Relaxed point defects in AgTeO3 (P21/c)

Each is one defect in a periodic cell, named by the atoms that it adds and removes. Nearby atoms may have rearranged, and its site needn't be the most stable one. Unless it was free, the lattice is the bulk crystal's, which may come from another functional.

One Ag vacancy (Ag15O48Te16, charge +1), loosely relaxed in r2SCAN:
79
Lattice="6.5156 -6.9584 0.0153 6.5156 6.9584 0.0153 -0.2012 0 13.3142" pbc="T T T"
O 4.334 -2.176 0.252
O 10.833 -2.155 0.277
O 4.294 0.585 0.497
O 10.785 0.599 0.511
Ag 6.435 -2.273 0.936
Ag 6.414 4.729 0.964
Te 3.212 -0.922 1.228
Te 9.7 -0.921 1.249
O 6.971 -4.465 1.808
O 8.476 -2.25 1.765
O 8.493 4.698 1.76
Te 2.313 2.377 1.917
O 6.989 2.484 1.88
Te 8.84 2.45 1.941
O 2.081 0.396 2.125
Ag 5.923 -6.275 2.235
O 8.65 0.411 2.195
O 4.449 -1.01 2.663
O 10.989 -0.941 2.681
Ag 6.477 0.086 2.72
O 8.455 2.512 4.043
O 8.434 -4.596 4.088
Ag 6.404 3.512 4.125
O 4.323 -3.116 4.539
O 4.231 3.91 4.51
Ag 7.023 -6.148 4.751
Te 4.137 -1.149 4.787
O 5.963 -0.922 4.832
Te 10.566 -0.982 4.862
O 10.914 1.177 4.873
O 5.918 5.932 4.901
O 4.442 1.27 4.969
Te 9.745 2.548 5.463
Te 3.197 2.572 5.484
Ag 6.47 1.189 5.872
O 8.652 -2.881 6.234
O 8.657 4.051 6.22
O 2.087 1.297 6.465
O 8.625 1.29 6.451
O 4.265 -1.329 6.912
O 10.723 -1.252 6.948
O 4.174 -4.081 7.152
O 4.187 2.941 7.161
Ag 6.326 -1.295 7.683
Ag 6.305 5.76 7.689
Te 3.106 -2.554 7.871
Te 9.604 -2.535 7.912
O 1.895 -1.201 8.398
O 8.393 -1.201 8.466
O 6.91 1.013 8.498
Te 2.224 1.097 8.539
O 6.889 -5.988 8.585
Te 8.767 1.094 8.562
O 8.517 -3.866 8.823
O 8.533 3.092 8.828
Ag 6.036 -3.982 9.097
Ag 6.149 3.134 9.109
O 4.356 -2.477 9.32
O 4.348 4.515 9.331
O 8.374 1.032 10.693
O 1.872 1.051 10.714
Ag 6.555 -0.328 10.845
Ag 6.653 6.535 10.92
O 4.202 -0.372 11.188
O 10.714 -0.368 11.232
Te 3.975 -2.383 11.449
O 5.827 -2.453 11.506
Te 10.483 -2.369 11.469
O 5.822 4.502 11.513
O 4.334 -4.663 11.58
O 4.35 2.293 11.596
Te 3.139 0.951 12.132
Te 9.621 0.966 12.127
Ag 6.494 -4.669 12.226
Ag 6.411 2.27 12.428
O 2.052 -0.568 12.854
O 8.545 -0.541 12.886
O 2.024 2.204 13.123
O 8.511 2.212 13.115

One Ag vacancy (Ag15O48Te16, charge -1), loosely relaxed in r2SCAN:
79
Lattice="6.5156 -6.9584 0.0153 6.5156 6.9584 0.0153 -0.2012 0 13.3142" pbc="T T T"
O 4.256 -2.213 0.152
O 10.806 -2.194 0.23
O 4.29 0.561 0.457
O 10.781 0.561 0.498
Ag 6.415 4.713 0.897
Te 3.211 -0.964 1.169
Te 9.691 -0.955 1.24
O 8.487 4.677 1.734
O 7.036 -4.481 1.88
O 8.566 -2.297 1.903
Te 2.373 2.387 1.935
Te 8.846 2.384 1.919
O 6.993 2.491 1.898
O 2.143 0.363 2.126
O 8.629 0.385 2.161
Ag 6.29 -6.618 2.432
O 4.446 -1.077 2.595
O 10.99 -0.996 2.647
Ag 6.187 0.512 2.684
Ag 6.542 -2.632 3.168
O 8.477 -4.597 4.062
O 8.468 2.401 4.055
Ag 6.637 3.793 4.165
O 4.263 -3.111 4.476
O 4.252 3.861 4.479
Te 4.075 -1.121 4.732
O 5.923 -0.995 4.711
Te 10.576 -1.082 4.755
O 5.914 5.909 4.811
O 4.448 1.209 4.94
O 10.953 1.183 4.896
Ag 6.645 -5.812 5.468
Te 3.212 2.54 5.454
Te 9.755 2.529 5.457
Ag 6.536 1.188 5.755
O 8.649 -2.915 6.21
O 8.648 4.031 6.187
O 2.132 1.29 6.473
O 8.657 1.273 6.467
O 4.236 -1.303 6.808
O 10.714 -1.271 6.874
O 4.206 -4.056 7.107
O 4.215 2.93 7.117
Ag 6.321 5.792 7.534
Ag 6.29 -1.228 7.689
Te 3.122 -2.535 7.827
Te 9.63 -2.533 7.865
O 1.892 -1.195 8.333
O 8.414 -1.197 8.422
O 6.925 1.03 8.508
O 6.914 -5.94 8.554
Te 2.246 1.094 8.56
Te 8.776 1.094 8.564
O 8.581 -3.855 8.825
O 8.575 3.102 8.805
Ag 6.182 3.153 9.111
O 4.372 -2.384 9.226
Ag 6.163 -3.877 9.294
O 4.373 4.542 9.281
O 8.356 1.042 10.713
O 1.856 1.072 10.695
Ag 6.616 -0.439 10.861
Ag 6.528 6.684 10.887
O 4.169 -0.369 11.185
O 10.671 -0.379 11.189
O 5.802 -2.497 11.39
Te 10.477 -2.39 11.434
Te 3.957 -2.368 11.452
O 5.812 4.515 11.477
O 4.304 -4.685 11.621
O 4.324 2.291 11.566
Te 9.606 0.933 12.149
Te 3.102 0.961 12.124
Ag 6.41 2.243 12.342
Ag 6.381 -4.638 12.511
O 2 -0.543 12.834
O 8.526 -0.586 12.869
O 2.018 2.217 13.119
O 8.479 2.168 13.139

One Ag vacancy (Ag15O48Te16, charge -3), loosely relaxed in r2SCAN:
79
Lattice="6.5156 -6.9584 0.0153 6.5156 6.9584 0.0153 -0.2012 0 13.3142" pbc="T T T"
O 4.233 -2.284 0.22
O 10.852 -2.161 0.242
O 4.305 0.515 0.427
O 10.863 0.538 0.715
Ag 6.381 -2.242 0.921
Ag 6.427 4.727 0.883
Te 3.204 -0.976 1.169
Te 9.727 -0.909 1.249
O 8.495 -2.264 1.689
O 7.003 -4.476 1.836
O 8.437 4.712 1.76
Te 2.312 2.414 1.943
Te 8.787 2.392 1.886
O 6.921 2.478 2.042
Ag 6.211 -6.611 2.141
O 2.162 0.38 2.13
O 8.611 0.377 2.19
O 4.462 -1.109 2.589
O 10.921 -1.137 2.743
Ag 6.374 0.543 3.135
O 8.432 -4.609 4.1
O 8.454 2.412 4.108
Ag 6.498 3.585 4.28
O 4.291 -3.173 4.509
O 4.205 3.845 4.547
Te 4.111 -1.208 4.676
Te 10.542 -1.076 4.798
O 5.933 -0.97 4.774
Ag 6.814 -6.011 4.866
O 10.941 1.133 4.894
O 5.883 5.852 4.904
O 4.404 1.22 4.952
Te 3.168 2.511 5.496
Te 9.745 2.478 5.473
Ag 6.39 1.217 6.061
O 8.656 3.994 6.234
O 8.619 -2.94 6.258
O 2.097 1.248 6.501
O 8.676 1.236 6.483
O 4.232 -1.332 6.814
O 10.694 -1.31 6.95
O 4.23 -4.075 7.123
O 4.175 2.88 7.157
Ag 6.325 -1.324 7.626
Ag 6.315 5.683 7.579
Te 3.151 -2.557 7.839
Te 9.609 -2.575 7.908
O 1.904 -1.252 8.373
O 6.936 1.081 8.435
O 8.384 -1.24 8.464
O 6.906 -6.071 8.55
Te 2.23 1.04 8.554
Te 8.797 1.049 8.617
O 8.517 -3.908 8.81
O 8.677 3.081 8.885
Ag 6.108 -3.989 9.063
O 4.465 -2.315 9.204
O 4.339 4.454 9.318
Ag 6.312 3.061 9.566
O 8.324 0.977 10.628
O 1.787 1.149 10.727
Ag 6.329 0.056 10.802
Ag 6.532 6.683 10.909
O 4.066 -0.237 11.019
O 4.756 -4.305 11.058
O 10.752 -0.419 11.159
Te 4.123 -2.465 11.301
Te 10.47 -2.354 11.439
O 5.818 4.463 11.451
O 5.915 -2.045 11.569
O 4.293 2.33 11.636
Te 3.087 0.952 12.104
Te 9.666 1.034 12.106
Ag 6.638 -4.378 12.169
Ag 6.211 2.194 12.694
O 1.987 -0.543 12.842
O 8.625 -0.495 12.861
O 2.055 2.219 13.153
O 8.281 2.228 13.257

One Te vacancy (Ag16O48Te15, charge -2, atomic moments summing to 1.8 μB), loosely relaxed in r2SCAN:
79
Lattice="6.5156 -6.9584 0.0153 6.5156 6.9584 0.0153 -0.2012 0 13.3142" pbc="T T T"
O 4.32 -2.184 0.277
O 10.917 -2.185 0.268
O 4.268 0.58 0.481
O 10.866 0.578 0.514
Ag 6.451 -2.252 0.932
Ag 6.448 4.758 1.092
Te 3.217 -0.926 1.24
Te 9.798 -0.94 1.248
O 8.548 -2.248 1.764
O 8.535 4.678 1.835
O 7.028 -4.431 1.922
Te 2.371 2.401 1.885
O 7.065 2.44 1.904
Te 8.923 2.388 1.948
O 2.128 0.397 2.172
O 8.728 0.388 2.195
Ag 6.162 -6.436 2.514
Ag 6.318 0.316 2.531
O 11.034 -1.058 2.69
O 4.459 -0.986 2.685
O 8.525 -4.417 3.996
Ag 6.666 -3.088 4.129
O 8.534 2.414 4.082
Ag 6.659 3.7 4.265
O 4.31 -3.087 4.578
O 4.306 3.767 4.64
Te 10.591 -1.242 4.908
Te 4.067 -1.03 4.853
O 5.925 -0.997 4.865
O 5.93 5.828 4.937
O 4.446 1.16 4.986
O 10.987 1.195 4.999
Te 3.113 2.424 5.542
Te 9.783 2.545 5.523
Ag 6.555 -5.716 5.557
Ag 6.52 1.191 5.882
O 8.582 -2.94 6.214
O 2 1.127 6.261
O 8.672 4.022 6.254
O 8.678 1.288 6.504
O 10.714 -1.424 6.942
O 4.221 -1.295 6.933
O 4.217 -4.017 7.21
O 4.058 2.811 7.218
Ag 6.373 5.876 7.478
Ag 6.274 -1.27 7.792
Te 9.483 -2.646 7.958
Te 3.052 -2.483 7.958
Ag 6.338 -4.232 8.115
O 8.417 -1.088 8.33
O 1.781 -1.256 8.475
O 6.951 1.041 8.548
Te 8.821 1.043 8.612
O 6.057 -6.283 8.728
O 8.292 -3.695 8.913
O 8.587 3.063 8.874
Ag 6.229 3.231 9.115
O 4.356 -2.397 9.344
O 4.284 4.446 9.336
Ag 6.526 6.656 10.556
O 8.394 0.98 10.74
O 1.798 1.051 10.738
Ag 6.328 -0.001 10.774
Ag 6.964 -4.185 11.116
O 4.148 -0.374 11.229
O 10.762 -0.395 11.215
Te 3.991 -2.416 11.427
Te 10.51 -2.442 11.444
O 5.853 4.468 11.418
O 4.346 -4.662 11.541
O 5.839 -2.374 11.533
O 4.325 2.283 11.641
Te 3.03 0.953 12.124
Te 9.696 0.952 12.137
Ag 6.416 2.331 12.536
O 2.009 -0.591 12.911
O 8.623 -0.559 12.899
O 2.008 2.233 13.143
O 8.576 2.185 13.162

One Te vacancy (Ag16O48Te15, charge -4), loosely relaxed in r2SCAN:
79
Lattice="6.5156 -6.9584 0.0153 6.5156 6.9584 0.0153 -0.2012 0 13.3142" pbc="T T T"
O 4.258 -2.203 0.203
O 10.847 -2.177 0.21
O 4.259 0.589 0.453
O 10.823 0.583 0.512
Ag 6.41 -2.322 0.826
Ag 6.387 4.78 1.064
Te 3.202 -0.924 1.203
Te 9.748 -0.937 1.21
O 8.48 -2.25 1.704
O 8.493 4.695 1.802
O 6.997 -4.472 1.92
Te 2.341 2.414 1.869
O 7.01 2.436 1.866
Te 8.86 2.422 1.947
O 2.146 0.401 2.173
O 8.702 0.393 2.195
O 10.967 -1.126 2.634
O 4.46 -1.023 2.606
Ag 6.429 0.166 2.605
Ag 6.341 -6.387 3.085
O 8.514 -4.371 3.986
O 8.442 2.468 4.068
Ag 6.484 -3.394 4.21
O 4.26 -3.051 4.481
Ag 6.55 3.559 4.498
O 4.285 3.793 4.604
Te 10.553 -1.211 4.812
Te 4.101 -0.984 4.818
O 5.954 -0.965 4.755
O 5.889 5.916 4.77
O 4.478 1.209 4.921
O 10.89 1.253 4.857
Te 3.106 2.417 5.526
Te 9.736 2.595 5.477
Ag 6.376 -5.707 6.038
O 2.07 1.072 6.218
O 8.636 4.088 6.192
O 8.587 -2.988 6.26
Ag 6.343 1.081 6.262
O 8.696 1.316 6.496
O 10.767 -1.459 6.814
O 4.297 -1.24 6.848
O 4.224 -3.927 7.078
O 4.1 2.805 7.187
Ag 6.452 5.706 7.468
Te 9.599 -2.585 7.921
Te 3.134 -2.444 7.866
O 8.52 -1.021 8.224
Ag 6.323 -1.456 8.278
O 12.051 0.745 8.287
O 1.912 -1.213 8.444
O 7.021 1.095 8.537
Te 8.912 1.076 8.547
Ag 6.94 -4.778 8.569
O 8.706 3.11 8.837
O 8.51 -3.515 9.087
Ag 6.412 3.336 9.238
O 4.442 -2.326 9.268
O 4.423 4.568 9.272
Ag 6.419 6.729 10.156
O 1.839 1.034 10.714
O 8.4 1.041 10.734
Ag 6.421 -0.015 10.883
O 4.201 -0.354 11.224
O 10.714 -0.362 11.221
Ag 6.742 -4.431 11.343
Te 3.994 -2.365 11.363
Te 10.528 -2.395 11.376
O 5.86 4.483 11.431
O 5.84 -2.37 11.535
O 4.325 -4.632 11.599
O 4.328 2.302 11.649
Te 3.034 0.969 12.102
Te 9.662 0.972 12.147
Ag 6.369 2.339 12.587
O 2.001 -0.58 12.892
O 8.549 -0.532 12.887
O 1.976 2.227 13.138
O 8.54 2.208 13.167

One Te vacancy (Ag16O48Te15, charge -6), loosely relaxed in r2SCAN:
79
Lattice="6.5156 -6.9584 0.0153 6.5156 6.9584 0.0153 -0.2012 0 13.3142" pbc="T T T"
O 4.233 -2.199 0.26
O 10.666 -2.28 0.384
O 10.731 0.546 0.491
O 4.288 0.553 0.578
Ag 6.355 -2.372 0.913
Ag 6.283 4.774 1.04
Te 9.637 -0.986 1.273
Te 3.155 -0.934 1.255
O 8.43 4.687 1.741
O 6.904 -4.569 1.843
O 8.347 -2.247 1.874
Te 8.835 2.358 1.851
Te 2.224 2.402 2.04
O 6.987 2.519 1.969
O 8.547 0.414 2.145
O 2.086 0.356 2.213
Ag 6.119 -6.522 2.713
O 4.366 -1.123 2.706
O 10.833 -0.978 2.685
Ag 6.232 0.896 3.302
O 8.338 -4.52 4.059
O 8.593 2.561 4.064
Ag 6.723 3.891 4.106
O 4.055 1.112 4.469
O 4.361 3.794 4.504
O 4.426 -3.037 4.677
O 5.952 5.93 4.653
Te 3.967 -0.995 4.755
O 5.821 -0.772 4.856
O 11.019 1.273 4.925
Te 10.602 -1.224 5.08
Ag 6.722 -2.995 5.208
Te 3.192 2.535 5.489
Te 9.812 2.562 5.523
Ag 6.517 -5.881 5.803
O 8.766 -2.897 6.062
Ag 6.485 1.746 6.055
O 8.709 4.01 6.318
O 8.713 1.273 6.433
O 2.048 1.292 6.507
O 4.471 2.343 6.839
O 4.211 -1.269 6.928
O 11.025 -1.203 6.885
O 4.275 -4.026 7.225
Ag 6.355 -0.975 7.432
Ag 6.505 5.545 7.47
Ag 6.34 -3.754 8.012
Te 3.161 -2.52 7.996
O 6.91 1.281 8.44
O 1.93 -1.207 8.454
O 8.256 -0.915 8.542
O 6.902 -6.077 8.64
Te 2.229 1.306 8.648
Te 8.74 0.92 8.67
Ag 5.798 3.041 8.785
O 8.346 -3.857 8.898
O 8.742 3.175 9.021
O 4.494 -2.314 9.373
O 4.488 4.479 9.512
Ag 7.204 -1.849 10.176
Ag 6.419 6.278 10.263
O 1.877 1.037 10.795
O 8.265 1.056 10.757
O 10.548 -0.386 11.144
Te 10.502 -2.478 11.323
O 4.206 -0.362 11.286
Ag 6.939 2.83 11.333
Te 3.999 -2.334 11.424
Ag 6.481 -4.95 11.561
O 4.241 -4.708 11.613
O 4.374 2.276 11.6
O 5.832 -2.552 11.677
O 5.819 4.666 11.816
Te 9.559 0.89 12.159
Te 3.142 0.992 12.212
O 8.452 -0.585 12.913
O 2.027 -0.538 12.902
O 8.454 2.178 13.138
O 2.02 2.204 13.152

One Te vacancy (Ag16O48Te15, charge -1, atomic moments summing to 0.9 μB), loosely relaxed in r2SCAN:
79
Lattice="6.5156 -6.9584 0.0153 6.5156 6.9584 0.0153 -0.2012 0 13.3142" pbc="T T T"
O 4.354 -2.157 0.288
O 10.943 -2.177 0.277
O 4.274 0.612 0.487
O 10.889 0.586 0.515
Ag 6.459 -2.208 0.972
Ag 6.466 4.774 1.109
Te 3.231 -0.906 1.243
Te 9.811 -0.931 1.24
O 8.561 -2.253 1.756
O 8.556 4.694 1.838
O 7.005 -4.418 1.911
Te 2.345 2.417 1.88
Te 8.941 2.387 1.943
O 7.084 2.454 1.895
O 2.122 0.414 2.165
O 8.726 0.389 2.181
Ag 6.142 -6.423 2.495
Ag 6.315 0.35 2.545
O 4.459 -0.956 2.706
O 11.03 -1.045 2.701
O 8.526 -4.405 3.971
O 8.545 2.416 4.077
Ag 6.646 -3.128 4.164
Ag 6.671 3.728 4.235
O 4.323 -3.103 4.591
O 4.304 3.763 4.653
Te 10.582 -1.245 4.925
Te 4.067 -1.044 4.862
O 5.922 -1.009 4.894
O 4.438 1.149 4.984
O 10.979 1.179 5.022
O 5.922 5.824 4.965
Ag 6.545 -5.757 5.519
Te 3.116 2.418 5.533
Te 9.776 2.542 5.533
Ag 6.532 1.196 5.833
O 8.563 -2.969 6.217
O 1.977 1.117 6.218
O 8.67 4.023 6.255
O 8.664 1.281 6.499
O 10.698 -1.456 6.96
O 4.214 -1.304 6.966
O 4.202 -4.035 7.232
O 4.019 2.777 7.231
Ag 6.353 5.846 7.519
Ag 6.26 -1.244 7.782
Te 9.452 -2.674 7.966
Te 3.037 -2.498 7.966
Ag 6.291 -4.186 8.053
O 8.389 -1.122 8.339
O 1.772 -1.265 8.491
O 6.935 1.012 8.558
Te 8.802 1.031 8.609
O 6.103 -6.242 8.651
O 8.225 -3.728 8.906
O 8.559 3.048 8.869
Ag 6.229 3.234 9.117
O 4.241 4.394 9.348
O 4.338 -2.444 9.366
Ag 6.516 6.663 10.511
O 8.41 0.976 10.742
Ag 6.339 0.009 10.822
O 1.772 1.079 10.758
Ag 7.073 -4.124 11.14
O 4.146 -0.376 11.207
O 10.781 -0.387 11.197
Te 4.012 -2.446 11.433
O 5.859 4.466 11.391
O 4.378 -4.663 11.536
O 5.875 -2.384 11.524
Te 10.521 -2.432 11.458
O 4.328 2.28 11.636
Te 3.048 0.946 12.13
Te 9.716 0.949 12.141
Ag 6.436 2.359 12.53
O 2.024 -0.582 12.908
O 8.643 -0.568 12.886
O 1.997 2.26 13.108
O 8.602 2.194 13.152

One Te vacancy (Ag16O48Te15, charge -3, atomic moments summing to 0.9 μB), loosely relaxed in r2SCAN:
79
Lattice="6.5156 -6.9584 0.0153 6.5156 6.9584 0.0153 -0.2012 0 13.3142" pbc="T T T"
O 4.25 -2.201 0.21
O 10.834 -2.171 0.226
O 4.242 0.595 0.468
O 10.809 0.593 0.516
Ag 6.398 -2.353 0.836
Ag 6.379 4.804 1.085
Te 3.191 -0.921 1.208
Te 9.734 -0.928 1.216
O 8.475 -2.239 1.731
O 8.49 4.692 1.803
Te 2.333 2.409 1.88
Te 8.873 2.434 1.929
O 7.015 2.453 1.875
O 6.99 -4.459 1.952
O 2.127 0.401 2.177
O 8.687 0.405 2.191
O 10.965 -1.098 2.641
O 4.441 -1.018 2.621
Ag 6.434 0.12 2.569
Ag 6.315 -6.509 2.881
O 8.498 -4.401 4.023
Ag 6.603 -3.096 4.079
O 8.461 2.47 4.056
Ag 6.399 3.314 4.227
O 4.248 -3.038 4.513
O 4.271 3.817 4.599
Te 10.578 -1.174 4.822
Te 4.06 -1.006 4.826
O 5.919 -0.945 4.762
O 5.912 5.925 4.785
O 10.919 1.269 4.92
O 4.434 1.221 4.975
Te 9.718 2.6 5.49
Te 3.101 2.466 5.553
Ag 6.438 -5.562 5.76
Ag 6.341 1.086 6.239
O 8.623 4.095 6.219
O 8.614 -2.906 6.26
O 2.009 1.19 6.33
O 8.668 1.322 6.497
O 10.796 -1.401 6.833
O 4.268 -1.244 6.854
O 4.192 -3.952 7.118
O 4.115 2.86 7.194
Ag 6.548 5.757 7.237
Te 9.616 -2.534 7.933
Te 3.117 -2.441 7.878
O 8.52 -0.988 8.269
Ag 6.286 -1.361 8.372
O 1.878 -1.174 8.395
O 12.328 0.477 8.448
Ag 7.236 -5.041 8.519
O 6.992 1.105 8.539
Te 8.868 1.095 8.569
O 8.65 3.147 8.856
O 8.513 -3.49 9.063
Ag 6.358 3.363 9.137
O 4.406 -2.302 9.279
O 4.436 4.598 9.291
Ag 6.666 6.311 10.277
O 1.804 1.035 10.727
O 8.389 1.026 10.726
Ag 6.456 -0.081 11.018
O 10.722 -0.357 11.23
O 4.18 -0.347 11.242
Ag 6.703 -4.442 11.272
Te 3.965 -2.355 11.39
Te 10.515 -2.377 11.397
O 5.816 -2.379 11.535
O 5.851 4.467 11.479
O 4.308 -4.627 11.577
O 4.301 2.309 11.66
Te 3.013 0.98 12.115
Te 9.659 0.972 12.14
Ag 6.323 2.311 12.643
O 1.987 -0.578 12.897
O 8.543 -0.53 12.883
O 1.952 2.227 13.155
O 8.525 2.205 13.158

One Te vacancy (Ag16O48Te15, charge -5, atomic moments summing to 1 μB), loosely relaxed in r2SCAN:
79
Lattice="6.5156 -6.9584 0.0153 6.5156 6.9584 0.0153 -0.2012 0 13.3142" pbc="T T T"
O 10.71 -2.264 0.335
O 4.24 -2.192 0.262
O 10.734 0.548 0.488
O 4.281 0.567 0.575
Ag 6.357 -2.389 0.919
Ag 6.298 4.758 1.064
Te 9.655 -0.996 1.263
Te 3.16 -0.932 1.257
O 8.377 -2.266 1.849
Te 8.842 2.351 1.848
O 8.444 4.681 1.754
O 6.913 -4.555 1.874
O 6.993 2.5 1.961
O 8.58 0.398 2.147
Te 2.232 2.399 2.058
O 2.089 0.354 2.222
Ag 6.121 -6.521 2.7
O 4.386 -1.095 2.703
O 10.873 -1.03 2.667
Ag 6.23 0.827 3.233
O 8.38 -4.512 4.075
O 8.604 2.534 4.055
Ag 6.75 3.886 4.089
O 4.094 1.117 4.537
O 4.404 3.789 4.539
O 4.431 -3.05 4.681
O 5.979 5.932 4.674
Te 3.975 -0.994 4.754
O 5.832 -0.791 4.858
O 11.018 1.257 4.956
Te 10.63 -1.232 5.075
Ag 6.746 -2.985 5.195
Te 3.211 2.55 5.521
Te 9.811 2.56 5.524
Ag 6.546 -5.86 5.759
Ag 6.461 1.691 5.981
O 8.793 -2.87 6.067
O 8.693 4.012 6.295
O 8.7 1.28 6.444
O 2.047 1.325 6.529
O 4.193 -1.257 6.924
O 11.036 -1.235 6.897
O 4.482 2.366 6.894
O 4.251 -4.023 7.238
Ag 6.33 -0.964 7.422
Ag 6.467 5.606 7.546
Ag 6.321 -3.741 8.012
Te 3.129 -2.51 7.976
O 1.897 -1.189 8.424
O 6.87 1.303 8.422
O 8.237 -0.89 8.5
O 6.88 -6.067 8.645
Te 8.717 0.95 8.632
Te 2.215 1.316 8.67
Ag 5.763 3.017 8.797
O 8.311 -3.849 8.914
O 8.676 3.193 8.998
O 4.445 -2.302 9.363
O 4.483 4.447 9.49
Ag 7.198 -1.804 10.158
Ag 6.421 6.356 10.343
O 8.25 1.039 10.745
O 1.853 1.03 10.805
O 10.576 -0.398 11.141
Te 10.507 -2.49 11.329
O 4.198 -0.349 11.28
Ag 6.893 2.739 11.327
Te 3.995 -2.319 11.424
O 10.749 2.246 11.604
O 4.36 2.279 11.587
Ag 6.487 -4.912 11.696
O 5.828 -2.539 11.657
O 5.85 4.607 11.762
Te 9.566 0.884 12.146
Te 3.128 0.986 12.215
O 8.473 -0.598 12.9
O 2.021 -0.543 12.908
O 2.013 2.21 13.149
O 8.446 2.165 13.118

One O vacancy (Ag16O47Te16, charge +2), loosely relaxed in r2SCAN:
79
Lattice="6.5156 -6.9584 0.0153 6.5156 6.9584 0.0153 -0.2012 0 13.3142" pbc="T T T"
O 4.253 -2.176 0.162
O 10.747 -2.193 0.235
O 4.201 0.581 0.431
O 10.77 0.568 0.54
Ag 6.415 -2.119 0.77
Ag 6.327 4.597 0.925
Te 3.128 -0.955 1.142
Te 9.653 -0.948 1.251
O 8.431 -2.303 1.727
O 8.424 4.666 1.659
Te 2.29 2.36 1.842
O 6.959 -4.475 1.898
O 6.961 2.446 1.919
O 2.004 0.378 2.024
Te 8.816 2.4 1.965
Ag 12.684 0.249 2.126
O 8.602 0.377 2.195
O 4.325 -1.018 2.606
Ag 6.267 0.286 2.578
O 10.894 -1.073 2.678
Ag 6.522 -2.959 3.666
O 8.406 2.511 4.114
Ag 6.307 3.421 4.104
O 8.417 -4.693 4.207
O 4.248 -3.085 4.538
O 4.143 3.842 4.564
O 5.881 -0.988 4.689
Ag 6.761 -6.005 4.823
Te 4.026 -1.077 4.751
Te 10.488 -1.027 4.823
O 5.833 5.895 4.83
O 10.849 1.173 4.946
O 4.389 1.174 5.053
Te 9.702 2.565 5.505
Te 3.171 2.514 5.567
Ag 6.498 1.08 5.874
O 8.644 4.176 6.312
O 8.606 -2.985 6.35
O 8.592 1.379 6.557
O 2.191 1.182 6.79
O 10.714 -1.275 6.903
O 4.31 -1.235 6.878
Ag 6.634 5.486 7.026
O 4.185 -4.012 7.142
O 4.256 2.905 7.184
Ag 6.371 -1.28 7.746
Te 3.218 -2.464 7.887
Te 9.687 -2.531 7.924
O 2.067 -0.942 8.454
O 8.44 -1.289 8.576
Te 2.917 1.001 8.604
O 6.935 1.094 8.593
Te 8.782 1.201 8.633
O 8.767 -4.035 8.907
O 8.601 3.237 8.894
Ag 6.299 3.355 9.182
O 4.464 -2.368 9.302
O 4.426 4.566 9.326
Ag 7.098 -3.321 10.094
O 1.885 0.939 10.438
Ag 6.431 -0.151 10.723
O 8.378 1.123 10.741
Ag 6.673 6.477 10.941
O 4.154 -0.387 11.134
O 10.704 -0.339 11.245
Te 3.949 -2.425 11.377
Te 10.44 -2.326 11.446
O 4.248 2.272 11.508
O 5.776 4.479 11.538
O 5.813 -2.403 11.561
O 4.32 -4.653 11.664
Te 3.073 0.925 12.055
Te 9.593 0.965 12.186
Ag 6.376 2.272 12.38
Ag 6.291 -4.872 12.563
O 1.959 -0.56 12.733
O 8.503 -0.552 12.878
O 1.915 2.17 13.049
O 8.481 2.194 13.18

One O vacancy (Ag16O47Te16, charge -2), loosely relaxed in r2SCAN:
79
Lattice="6.5156 -6.9584 0.0153 6.5156 6.9584 0.0153 -0.2012 0 13.3142" pbc="T T T"
O 4.552 4.832 0.042
O 4.204 -2.023 0.254
O 4.377 0.712 0.406
O 10.716 0.536 0.504
Ag 6.55 4.798 0.783
Ag 6.111 -2.494 1.102
Te 9.679 -0.996 1.21
Te 3.096 -0.819 1.32
O 7.243 -5.54 1.642
O 8.488 4.579 1.721
Te 2.281 2.401 1.886
Te 8.857 2.376 1.913
O 6.983 2.47 1.937
O 7.881 -2.944 2.127
O 8.561 0.418 2.153
Ag 6.273 0.291 2.33
O 4.587 -1.102 2.715
O 11.015 -0.951 2.692
Ag 0.181 0.015 3.108
Ag 6.444 3.826 3.71
O 8.392 -4.774 4.069
O 8.508 2.435 4.084
Ag 6.724 -3.148 4.333
O 4.095 3.845 4.364
O 4.344 -3.12 4.547
Te 4.14 -1.097 4.734
Te 10.538 -1.068 4.665
O 4.435 1.198 4.845
O 5.895 5.824 4.837
O 5.977 -1.021 4.955
O 10.974 1.189 5.005
Ag 6.633 1.28 5.351
Te 3.178 2.486 5.417
Te 9.746 2.549 5.505
Ag 6.471 -5.737 5.956
O 8.592 -2.968 6.16
O 8.682 4.082 6.204
O 2.146 1.241 6.49
O 8.61 1.327 6.476
O 10.682 -1.272 6.799
O 4.208 -1.265 6.929
O 4.198 2.932 7.025
O 4.206 -4.035 7.159
Ag 6.316 -1.2 7.591
Ag 6.231 5.775 7.734
Te 9.626 -2.518 7.8
Te 3.102 -2.507 7.877
O 1.877 -1.185 8.442
O 8.389 -1.209 8.356
O 6.935 -5.901 8.539
O 6.907 1.001 8.563
Te 2.278 1.108 8.604
Te 8.757 1.122 8.578
O 8.584 -3.844 8.77
O 8.522 3.118 8.773
Ag 6.21 -3.757 9.212
O 4.385 4.58 9.159
O 4.33 -2.459 9.339
Ag 6.122 3.024 9.298
O 1.886 1.234 10.698
O 8.421 1.225 10.664
Ag 6.597 -0.29 10.925
Ag 0.135 -0.225 11.031
O 4.156 -0.305 11.118
O 10.774 -0.276 11.146
O 5.912 4.541 11.249
Te 10.571 -2.293 11.412
O 5.77 -2.401 11.546
Te 3.924 -2.277 11.462
O 4.378 2.348 11.469
O 4.318 -4.606 11.716
Te 9.616 0.968 12.13
Te 3.159 1.061 12.134
Ag 6.406 2.304 12.387
Ag 6.409 -4.667 12.531
O 8.517 -0.526 12.626
O 2.005 -0.384 12.768
O 2.115 2.456 13.083
O 8.472 2.199 13.152
